Relaxed structures: R-3m RbLaSe2(10-14) on I-42d CuGaS2(101)

3 cells of RbLaSe2(10-14) on 4 of CuGaS2(101), with [12-3-1] along [010]; the film is strained by +2.8% and −3.4% in the plane and +0.2% along its normal. The learned potential PET-MAD placed the film on the substrate, for up to three pairs of terminations. DFT then relaxed up to 6 Å on each side of the interface, with the rest of the substrate held and the rest of the film rigid, and the same atoms of each slab alone.

The interface (40 Cu, 40 Ga, 18 La, 18 Rb, 80 S and 36 Se atoms), relaxed in r2SCAN+rVV10:
232
Lattice="10.611 0 0 5.3055 11.7306 0 0 0 56" pbc="T T F"
S 3.98 5.031 7.371
S 9.285 5.031 7.371
S 6.632 10.896 7.371
S 11.938 10.896 7.371
S 1.266 2.735 8.358
S 6.571 2.735 8.358
S 3.919 8.601 8.358
S 9.224 8.601 8.358
Ga 2.272 0.771 8.497
Ga 7.577 0.771 8.497
Ga 4.925 6.636 8.497
Ga 10.23 6.636 8.497
Ga 2.645 4.394 9.051
Ga 7.95 4.394 9.051
Ga 5.298 10.259 9.051
Ga 10.603 10.259 9.051
S 4.054 0.371 9.779
S 9.36 0.371 9.779
S 6.707 6.236 9.779
S 12.012 6.236 9.779
Cu 5.404 2.175 10.239
Cu 10.71 2.175 10.239
Cu 8.057 8.04 10.239
Cu 13.363 8.04 10.239
S 3.967 3.873 10.881
S 9.272 3.873 10.881
S 6.619 9.738 10.881
S 11.925 9.738 10.881
Cu 5.272 5.646 11.462
Cu 10.578 5.646 11.462
Cu 7.925 11.511 11.462
Cu 13.231 11.511 11.462
S 1.327 1.569 12.074
S 6.632 1.569 12.074
S 3.98 7.435 12.074
S 9.285 7.435 12.074
Ga 2.653 3.332 12.663
Ga 7.958 3.332 12.663
Ga 5.306 9.197 12.663
Ga 10.611 9.197 12.663
S 6.629 5.098 13.255
S 11.935 5.098 13.255
S 9.282 10.964 13.255
S 14.588 10.964 13.255
Ga 5.306 0.999 13.846
Ga 10.611 0.999 13.846
Ga 7.958 6.865 13.846
Ga 13.264 6.865 13.846
S 3.979 2.767 14.44
S 9.285 2.767 14.44
S 6.632 8.632 14.44
S 11.937 8.632 14.44
Cu 5.306 4.532 15.029
Cu 10.611 4.532 15.029
Cu 7.958 10.397 15.029
Cu 13.264 10.397 15.029
S 1.329 0.433 15.62
S 6.634 0.433 15.62
S 3.982 6.298 15.62
S 9.287 6.298 15.62
Cu 2.653 2.199 16.212
Cu 7.958 2.199 16.212
Cu 5.306 8.065 16.212
Cu 10.611 8.065 16.212
S 6.632 3.964 16.801
S 11.937 3.964 16.801
S 9.285 9.83 16.801
S 14.59 9.83 16.801
Ga 2.653 5.732 17.395
Ga 7.958 5.732 17.395
Ga 5.306 11.597 17.395
Ga 10.611 11.597 17.395
S 3.977 1.633 17.986
S 9.282 1.633 17.986
S 6.629 7.498 17.986
S 11.935 7.498 17.986
Ga 5.306 3.399 18.578
Ga 10.611 3.399 18.578
Ga 7.958 9.264 18.578
Ga 13.264 9.264 18.578
S 3.979 5.166 19.172
S 9.285 5.166 19.172
S 6.632 11.032 19.172
S 11.937 11.032 19.172
Cu 2.653 1.066 19.761
Cu 7.958 1.066 19.761
Cu 5.306 6.931 19.761
Cu 10.611 6.931 19.761
S 1.329 2.832 20.352
S 6.634 2.832 20.352
S 3.982 8.698 20.352
S 9.287 8.698 20.352
Cu 2.653 4.599 20.944
Cu 7.958 4.599 20.944
Cu 5.306 10.464 20.944
Cu 10.611 10.464 20.944
S 3.979 0.499 21.533
S 9.285 0.499 21.533
S 6.632 6.364 21.533
S 11.937 6.364 21.533
Ga 5.306 2.266 22.127
Ga 10.611 2.266 22.127
Ga 7.958 8.131 22.127
Ga 13.264 8.131 22.127
S 3.977 4.032 22.718
S 9.282 4.032 22.718
S 6.629 9.898 22.718
S 11.935 9.898 22.718
Ga 5.306 5.798 23.31
Ga 10.611 5.798 23.31
Ga 7.958 11.664 23.31
Ga 13.264 11.664 23.31
S 1.326 1.701 23.903
S 6.632 1.701 23.903
S 3.979 7.566 23.903
S 9.285 7.566 23.903
Cu 2.653 3.466 24.493
Cu 7.958 3.466 24.493
Cu 5.306 9.331 24.493
Cu 10.611 9.331 24.493
S 6.638 5.224 25.09
S 11.954 5.235 25.073
S 9.254 11.075 25.105
S 14.632 11.114 25.077
Cu 5.27 1.116 25.655
Cu 10.68 1.111 25.73
Cu 7.959 6.992 25.689
Cu 13.25 7.009 25.658
S 9.336 2.912 26.185
S 11.993 8.822 26.219
S 3.959 2.892 26.26
S 6.627 8.758 26.266
Ga 5.29 4.638 26.853
Ga 10.642 4.651 26.852
Ga 7.92 10.531 26.906
Ga 13.363 10.528 26.887
S 6.68 0.561 27.357
S 3.989 6.422 27.392
S 9.386 6.479 27.398
S 1.308 0.548 27.563
Ga 7.996 2.344 27.922
Ga 5.292 8.185 28.039
Ga 10.735 8.251 28.028
Ga 2.697 2.303 28.095
S 6.686 4.111 28.639
Cu 5.021 0.193 28.728
S 11.92 4.092 28.682
S 9.289 9.928 28.683
S 14.717 10.034 28.706
Cu 7.734 6.1 28.774
Cu 12.957 6.059 28.797
Cu 0.176 0.056 29.584
S 9.179 1.686 29.648
S 11.92 7.721 29.8
S 3.922 1.743 29.861
S 6.415 7.528 29.862
Cu 10.357 3.504 30.181
Cu 8.253 8.741 30.244
Cu 5.722 2.976 30.276
Cu 13.264 9.424 30.311
Se 1.111 0.186 31.837
Rb 9.954 11.243 32.163
Rb 2.757 3.464 32.289
Se 10.017 4.308 32.344
La 7.225 5.475 32.323
La 5.497 9.17 32.295
La 9.07 1.453 32.419
Se 13.279 10.314 32.512
Se 6.254 2.636 32.551
Se 8.394 8.272 32.556
Se 4.395 6.39 32.669
Rb 11.61 7.228 32.733
Se 7.236 5.357 35.344
Se 5.435 9.271 35.342
Rb 1.791 0.545 35.445
Se 8.978 1.423 35.435
La 6.168 2.547 35.604
La 4.427 6.44 35.615
La 13.245 10.336 35.606
Rb 10.589 4.476 35.665
Rb 8.805 8.42 35.747
Se 3.363 3.608 35.783
Se 10.458 11.461 35.76
Se 12.225 7.54 35.886
Se 6.136 2.513 38.645
Se 4.368 6.423 38.645
Se 13.21 10.334 38.645
Rb 9.514 1.653 38.834
La 3.325 3.605 38.833
Rb 7.746 5.563 38.834
La 12.168 7.515 38.833
Rb 5.977 9.473 38.834
La 10.399 11.426 38.833
Se 2.284 0.791 39.023
Se 11.127 4.701 39.023
Se 9.358 8.611 39.023
Se 3.28 3.596 41.876
Se 12.123 7.506 41.876
Se 10.354 11.417 41.876
La 2.238 0.778 42.065
Rb 6.658 2.736 42.065
La 11.08 4.688 42.065
Rb 4.889 6.646 42.065
La 9.312 8.598 42.065
Rb 13.732 10.556 42.065
Se 10.039 1.874 42.255
Se 8.27 5.784 42.255
Se 6.502 9.694 42.255
Se 2.202 0.766 45.113
Se 11.044 4.676 45.113
Se 9.276 8.586 45.113
La 10.024 1.868 45.3
Rb 3.789 3.802 45.283
La 8.255 5.778 45.3
Rb 12.632 7.712 45.283
La 6.487 9.688 45.3
Rb 10.863 11.622 45.283
Se 7.19 2.951 45.383
Se 5.422 6.861 45.383
Se 14.264 10.771 45.383
Se 9.876 1.804 48.297
La 7.037 2.886 48.293
Se 8.108 5.714 48.297
La 5.269 6.796 48.293
Se 6.339 9.625 48.297
La 14.111 10.706 48.293
Rb 2.707 0.966 48.59
Rb 11.55 4.876 48.59
Rb 9.781 8.787 48.59
Se 6.138 0.126 48.657
Se 4.369 4.036 48.657
Se 13.212 7.946 48.657

The strained slab of R-3m RbLaSe2(10-14) alone (18 La, 18 Rb and 36 Se atoms), relaxed in r2SCAN+rVV10:
72
Lattice="10.611 0 0 5.3055 11.7306 0 0 0 30.24" pbc="T T F"
Se 1.245 0.381 6.913
Rb 2.901 3.444 6.936
Se 10.087 4.29 6.912
Rb 11.744 7.354 6.937
Se 8.319 8.201 6.912
Rb 9.976 11.263 6.938
Se 6.337 2.606 7.248
Se 4.569 6.516 7.248
Se 13.411 10.426 7.248
La 9.17 1.526 7.257
La 7.403 5.436 7.257
La 5.634 9.347 7.258
Se 9.012 1.458 10.174
Se 7.244 5.368 10.174
Se 5.475 9.278 10.174
Rb 1.803 0.603 10.291
La 6.173 2.536 10.266
Rb 10.647 4.512 10.289
La 4.405 6.446 10.266
Rb 8.877 8.423 10.29
La 13.247 10.357 10.266
Se 3.384 3.637 10.447
Se 12.227 7.547 10.447
Se 10.458 11.457 10.447
Se 6.159 2.529 13.315
Se 4.39 6.439 13.315
Se 13.232 10.349 13.315
Rb 9.536 1.668 13.504
La 3.348 3.621 13.503
Rb 7.768 5.578 13.504
La 12.19 7.531 13.503
Rb 5.999 9.488 13.504
La 10.422 11.441 13.503
Se 2.306 0.806 13.693
Se 11.149 4.716 13.693
Se 9.38 8.627 13.693
Se 3.302 3.612 16.546
Se 12.145 7.522 16.546
Se 10.376 11.432 16.546
La 2.26 0.793 16.735
Rb 6.68 2.751 16.735
La 11.102 4.704 16.735
Rb 4.912 6.661 16.735
La 9.334 8.614 16.735
Rb 13.754 10.571 16.735
Se 10.061 1.889 16.925
Se 8.293 5.8 16.925
Se 6.524 9.71 16.925
Se 2.224 0.781 19.783
Se 11.067 4.691 19.783
Se 9.298 8.601 19.783
La 10.046 1.883 19.97
Rb 3.812 3.817 19.953
La 8.278 5.794 19.97
Rb 12.654 7.727 19.953
La 6.509 9.704 19.97
Rb 10.886 11.637 19.953
Se 7.213 2.966 20.053
Se 5.444 6.876 20.053
Se 14.287 10.787 20.053
Se 9.899 1.82 22.967
La 7.059 2.901 22.963
Se 8.13 5.73 22.967
La 5.291 6.811 22.963
Se 6.362 9.64 22.967
La 14.133 10.721 22.963
Se 6.16 0.141 23.326
Rb 2.73 0.982 23.26
Se 4.391 4.051 23.326
Rb 11.572 4.892 23.26
Se 13.234 7.961 23.326
Rb 9.804 8.802 23.26

The interface (40 Cu, 40 Ga, 18 La, 18 Rb, 80 S and 36 Se atoms), relaxed in r2SCAN+rVV10:
232
Lattice="10.611 0 0 5.3055 11.7306 0 0 0 56" pbc="T T F"
S 3.659 1.563 7.268
S 8.964 1.563 7.268
S 6.312 7.428 7.268
S 11.617 7.428 7.268
Cu 5.232 0.267 7.822
Cu 10.538 0.267 7.822
Cu 7.885 6.132 7.822
Cu 13.191 6.132 7.822
Cu 5.001 2.854 8.474
Cu 10.306 2.854 8.474
Cu 7.653 8.719 8.474
Cu 12.959 8.719 8.474
S 4.074 4.95 8.774
S 9.38 4.95 8.774
S 6.727 10.816 8.774
S 12.033 10.816 8.774
Ga 2.738 0.956 9.225
Ga 8.043 0.956 9.225
Ga 5.391 6.821 9.225
Ga 10.696 6.821 9.225
S 1.361 2.685 9.93
S 6.666 2.685 9.93
S 4.013 8.55 9.93
S 9.319 8.55 9.93
Ga 2.645 4.486 10.52
Ga 7.951 4.486 10.52
Ga 5.298 10.351 10.52
Ga 10.603 10.351 10.52
S 3.971 0.38 11.104
S 9.276 0.38 11.104
S 6.624 6.245 11.104
S 11.929 6.245 11.104
Cu 5.306 2.138 11.681
Cu 10.612 2.138 11.681
Cu 7.959 8.004 11.681
Cu 13.264 8.004 11.681
S 3.982 3.899 12.281
S 9.287 3.899 12.281
S 6.634 9.764 12.281
S 11.94 9.764 12.281
Cu 5.305 5.665 12.872
Cu 10.611 5.665 12.872
Cu 7.958 11.53 12.872
Cu 13.264 11.53 12.872
S 1.326 1.565 13.462
S 6.632 1.565 13.462
S 3.979 7.43 13.462
S 9.285 7.43 13.462
Ga 2.653 3.332 14.055
Ga 7.958 3.332 14.055
Ga 5.306 9.197 14.055
Ga 10.611 9.197 14.055
S 6.629 5.098 14.647
S 11.935 5.098 14.647
S 9.282 10.964 14.647
S 14.588 10.964 14.647
Ga 5.306 0.999 15.238
Ga 10.611 0.999 15.238
Ga 7.958 6.865 15.238
Ga 13.264 6.865 15.238
S 3.979 2.767 15.832
S 9.285 2.767 15.832
S 6.632 8.632 15.832
S 11.937 8.632 15.832
Cu 5.306 4.532 16.421
Cu 10.611 4.532 16.421
Cu 7.958 10.397 16.421
Cu 13.264 10.397 16.421
S 1.329 0.433 17.013
S 6.634 0.433 17.013
S 3.982 6.298 17.013
S 9.287 6.298 17.013
Cu 2.653 2.199 17.604
Cu 7.958 2.199 17.604
Cu 5.306 8.065 17.604
Cu 10.611 8.065 17.604
S 6.632 3.964 18.194
S 11.937 3.964 18.194
S 9.285 9.83 18.194
S 14.59 9.83 18.194
Ga 2.653 5.732 18.787
Ga 7.958 5.732 18.787
Ga 5.306 11.597 18.787
Ga 10.611 11.597 18.787
S 3.977 1.633 19.379
S 9.282 1.633 19.379
S 6.629 7.498 19.379
S 11.935 7.498 19.379
Ga 5.306 3.399 19.97
Ga 10.611 3.399 19.97
Ga 7.958 9.264 19.97
Ga 13.264 9.264 19.97
S 3.979 5.166 20.564
S 9.285 5.166 20.564
S 6.632 11.032 20.564
S 11.937 11.032 20.564
Cu 2.653 1.066 21.153
Cu 7.958 1.066 21.153
Cu 5.306 6.931 21.153
Cu 10.611 6.931 21.153
S 1.329 2.832 21.745
S 6.634 2.832 21.745
S 3.982 8.698 21.745
S 9.287 8.698 21.745
Cu 2.653 4.599 22.336
Cu 7.958 4.599 22.336
Cu 5.306 10.464 22.336
Cu 10.611 10.464 22.336
S 3.979 0.499 22.925
S 9.285 0.499 22.925
S 6.632 6.364 22.925
S 11.937 6.364 22.925
Ga 5.306 2.266 23.519
Ga 10.611 2.266 23.519
Ga 7.958 8.131 23.519
Ga 13.264 8.131 23.519
S 3.977 4.032 24.111
S 9.282 4.032 24.111
S 6.629 9.898 24.111
S 11.935 9.898 24.111
Ga 5.302 5.8 24.691
Ga 10.618 5.797 24.68
Ga 13.282 11.649 24.713
Ga 7.98 11.658 24.71
S 1.303 1.667 25.312
S 6.66 1.685 25.287
S 3.97 7.562 25.299
S 9.325 7.577 25.268
Cu 7.977 3.446 25.901
Cu 2.624 3.458 25.879
Cu 5.271 9.353 25.913
Cu 10.669 9.315 25.953
S 6.609 5.199 26.447
S 11.955 5.271 26.439
S 9.348 11.129 26.466
S 14.531 11.084 26.549
Cu 8.049 6.861 26.995
Cu 13.28 7.05 27.13
Cu 5.518 1.051 27.174
Cu 10.639 1.083 27.152
S 4.09 2.815 27.504
S 6.807 8.724 27.472
S 9.325 2.895 27.661
S 11.909 8.745 27.796
Ga 5.27 4.681 28.233
Ga 10.559 4.737 28.183
Ga 8.042 10.523 28.229
Ga 13.137 10.61 28.373
Ga 5.037 8.348 28.702
Ga 2.345 2.363 28.783
S 3.966 6.437 28.934
S 9.182 6.356 28.868
S 1.287 0.439 28.969
S 6.712 0.689 29.079
Ga 8.047 2.554 29.539
Ga 10.501 8.08 29.563
S 12.215 4.224 29.669
S 9.29 9.938 29.94
S 6.476 4.107 29.985
S 14.652 9.879 29.953
Se 9.214 2.805 31.69
Se 11.111 7.153 31.77
Rb 7.632 6.177 32.093
La 10.301 0.053 32.35
Rb 5.663 2.028 32.322
La 13.887 8.145 32.437
La 11.965 4.161 32.528
Se 2.359 1.418 32.695
Se 4.056 5.246 32.733
Se 12.848 10.87 32.666
Se 6.113 9.071 32.752
Rb 9.52 10.139 32.892
Se 10.27 0.216 35.416
Se 11.899 4.181 35.504
Se 13.78 8.034 35.481
Rb 8.531 3.204 35.575
La 2.399 1.344 35.719
La 4.21 5.228 35.687
Rb 10.376 7.246 35.683
La 5.977 9.121 35.723
Rb 12.239 11.101 35.844
Se 5.217 2.393 35.891
Se 7.035 6.292 35.87
Se 8.761 10.264 35.998
Se 2.473 1.295 38.751
Se 4.241 5.206 38.751
Se 6.01 9.116 38.751
Rb 9.706 0.435 38.941
La 5.284 2.387 38.94
Rb 11.475 4.345 38.941
La 7.052 6.298 38.94
Rb 13.243 8.255 38.941
La 8.821 10.208 38.94
Se 8.094 3.483 39.13
Se 9.862 7.393 39.13
Se 11.63 11.304 39.13
Se 5.329 2.378 41.983
Se 7.098 6.289 41.983
Se 8.866 10.199 41.983
Rb 1.951 1.518 42.172
La 8.14 3.47 42.171
Rb 3.72 5.428 42.172
La 9.909 7.381 42.171
Rb 5.488 9.338 42.172
La 11.677 11.291 42.171
Se 9.181 0.656 42.361
Se 10.95 4.566 42.361
Se 12.718 8.476 42.361
Se 8.176 3.458 45.219
Se 9.944 7.368 45.219
Se 11.713 11.278 45.219
La 9.196 0.65 45.407
Rb 4.82 2.584 45.389
La 10.965 4.56 45.407
Rb 6.588 6.494 45.389
La 12.733 8.471 45.407
Rb 8.357 10.404 45.389
Se 1.419 1.733 45.49
Se 3.187 5.643 45.49
Se 4.956 9.553 45.49
Se 9.344 0.586 48.403
La 1.572 1.668 48.399
Se 11.112 4.497 48.403
La 3.34 5.578 48.399
Se 12.881 8.407 48.403
La 5.109 9.488 48.399
Rb 7.67 3.659 48.696
Rb 9.439 7.569 48.696
Rb 11.207 11.479 48.696
Se 4.24 2.818 48.763
Se 6.009 6.728 48.763
Se 7.777 10.638 48.763
